Relaxed point defects in TeSe3Zn4 (I-42m)

Each is one defect in a periodic cell, named by the atoms that it adds and removes. Nearby atoms may have rearranged, and its site needn't be the most stable one. Unless it was free, the lattice is the bulk crystal's, which may come from another functional.

One Se vacancy (Se23Te8Zn32), relaxed in r2SCAN+rVV10:
63
Lattice="-11.5073 0 0 0 -11.5073 0 17.2609 17.2609 11.49" pbc="T T T"
Se -8.618 -8.618 0.009
Se -2.866 -8.642 0.041
Te -5.753 -5.754 0.014
Se -8.641 -2.866 0.041
Se -2.889 -2.89 0.009
Zn -1.503 -1.503 1.446
Zn 1.503 1.503 1.446
Zn -7.248 -7.249 1.513
Zn -1.505 -7.222 1.493
Zn -4.259 -4.259 1.513
Zn 1.505 -4.285 1.493
Zn -7.222 -1.505 1.493
Zn -4.285 1.505 1.493
Se 2.872 -5.768 2.918
Se -2.872 -5.74 2.918
Se -5.74 -2.872 2.918
Se -0.038 -2.898 2.864
Se -2.897 -0.039 2.864
Se 2.898 0.038 2.864
Se -5.767 2.872 2.918
Se 0.039 2.897 2.864
Zn 1.584 -1.584 4.028
Zn -1.583 1.583 4.028
Zn -1.418 -4.354 4.347
Zn 4.388 -4.388 4.289
Zn -4.353 -1.418 4.347
Zn 4.354 1.418 4.347
Zn -4.388 4.388 4.289
Zn 1.418 4.353 4.347
Se 5.754 0 5.766
Te 8.636 2.871 5.804
Se 0 5.753 5.766
Se 5.754 5.753 5.789
Te 2.871 8.636 5.804
Te -2.689 -2.69 5.868
Te 2.69 2.689 5.868
Zn 0.882 0.881 7.086
Zn 10.626 10.626 7.086
Zn 4.306 4.306 7.21
Zn 7.201 7.201 7.21
Zn 7.132 1.321 7.294
Zn 10.186 4.375 7.294
Zn 1.321 7.132 7.294
Zn 4.376 10.186 7.294
Se 11.513 2.818 8.61
Se 5.744 2.869 8.615
Se 2.869 5.744 8.615
Se 8.638 5.763 8.615
Se 5.764 8.638 8.615
Se 11.502 8.689 8.61
Se 2.818 11.513 8.61
Se 8.689 11.501 8.61
Zn 7.268 4.239 9.985
Zn 12.999 4.209 9.973
Zn 4.24 7.268 9.985
Zn 10.015 7.298 9.973
Zn 7.299 10.015 9.973
Zn 13.035 9.979 10.019
Zn 4.209 12.999 9.973
Zn 9.98 13.035 10.019
Te 5.754 5.753 11.466
Te 11.507 5.753 11.467
Te 5.754 11.507 11.467
